Relaxed crystal structures

ScTiGa (P63/mmc), relaxed in PBE:
{"group": "P6_3/mmc", "cell": {"a": 4.71, "c": 5.77}, "sites": [["Ti", "2a", 0, 0, 0], ["Ga", "2c", "1/3", "2/3", 0.25], ["Sc", "2d", "1/3", "2/3", 0.75]]}

ZrTiGa (P63/mmc), relaxed in PBE:
{"group": "P6_3/mmc", "cell": {"a": 4.745, "c": 5.651}, "sites": [["Ti", "2a", 0, 0, 0], ["Ga", "2c", "1/3", "2/3", 0.25], ["Zr", "2d", "1/3", "2/3", 0.75]]}

Sc3Ti2Ga3 (P63/mcm), relaxed in PBE:
{"group": "P6_3/mcm", "cell": {"a": 7.957, "c": 5.569}, "sites": [["Ti", "4d", "1/3", "2/3", 0], ["Sc", "6g", 0.2394, 0, 0.25], ["Ga", "6g", 0.5947, 0, 0.25]]}

Sc5TiGa3 (P6322), relaxed in PBE:
{"group": "P6_322", "cell": {"a": 8.288, "c": 6.002}, "sites": [["Ti", "2c", "1/3", "2/3", 0.25], ["Sc", "2d", "1/3", "2/3", 0.75], ["Sc", "2b", 0, 0, 0.25], ["Sc", "6g", 0.3402, 0, 0], ["Ga", "6g", 0.6711, 0, 0]]}
